Relaxed point defects in Hf2Sb (I4/mmm)

Each is one defect in a periodic cell, named by the atoms that it adds and removes. Nearby atoms may have rearranged, and its site needn't be the most stable one. Unless it was free, the lattice is the bulk crystal's, which may come from another functional.

One Hf vacancy (Hf35Sb18), relaxed in PBEsol:
53
Lattice="6.1222 6.1222 7.6975 6.1222 -6.1222 7.6975 24.4887 0 15.395" pbc="T T T"
Hf 4.105 -0.019 5.022
Sb 6.122 -2.114 5.529
Sb 6.122 2.041 5.537
Hf 8.057 -2.282 7.697
Hf 6.122 -0.068 7.697
Hf 10.088 -0.021 7.697
Hf 8.104 2.041 7.697
Hf 6.122 4.15 7.697
Sb 10.19 -2.033 9.837
Sb 10.179 2.041 9.819
Hf 12.244 0.008 10.331
Hf 12.244 4.073 10.331
Hf 12.244 -4.081 10.354
Hf 16.349 -0.019 10.373
Hf 10.227 -2.021 12.72
Hf 14.262 -2.021 12.72
Hf 10.14 2.041 12.671
Hf 14.349 2.041 12.671
Sb 12.244 0.073 13.227
Sb 16.301 -4.081 13.274
Sb 16.312 -0.008 13.255
Sb 20.421 -0.008 13.255
Sb 16.312 4.09 13.255
Hf 18.367 -4.081 15.395
Hf 16.211 -2.02 15.395
Hf 20.522 -2.02 15.395
Hf 18.367 -0.114 15.395
Hf 14.179 0.241 15.395
Hf 22.554 0.241 15.395
Hf 16.425 2.041 15.395
Hf 20.308 2.041 15.395
Hf 18.367 4.196 15.395
Sb 20.432 -4.081 17.516
Sb 16.312 -0.008 17.535
Sb 20.421 -0.008 17.535
Sb 20.421 4.09 17.535
Sb 24.489 0.073 17.563
Hf 22.471 -2.021 18.07
Hf 26.506 -2.021 18.07
Hf 22.384 2.041 18.119
Hf 26.593 2.041 18.119
Hf 24.489 -4.081 20.436
Hf 20.384 -0.019 20.417
Hf 24.489 0.008 20.459
Hf 24.489 4.073 20.459
Sb 26.543 -2.033 20.953
Sb 26.554 2.041 20.971
Hf 28.676 -2.282 23.092
Hf 26.645 -0.021 23.092
Hf 28.629 2.041 23.092
Sb 30.611 -2.114 25.261
Sb 30.611 2.041 25.253
Hf 32.628 -0.019 25.768
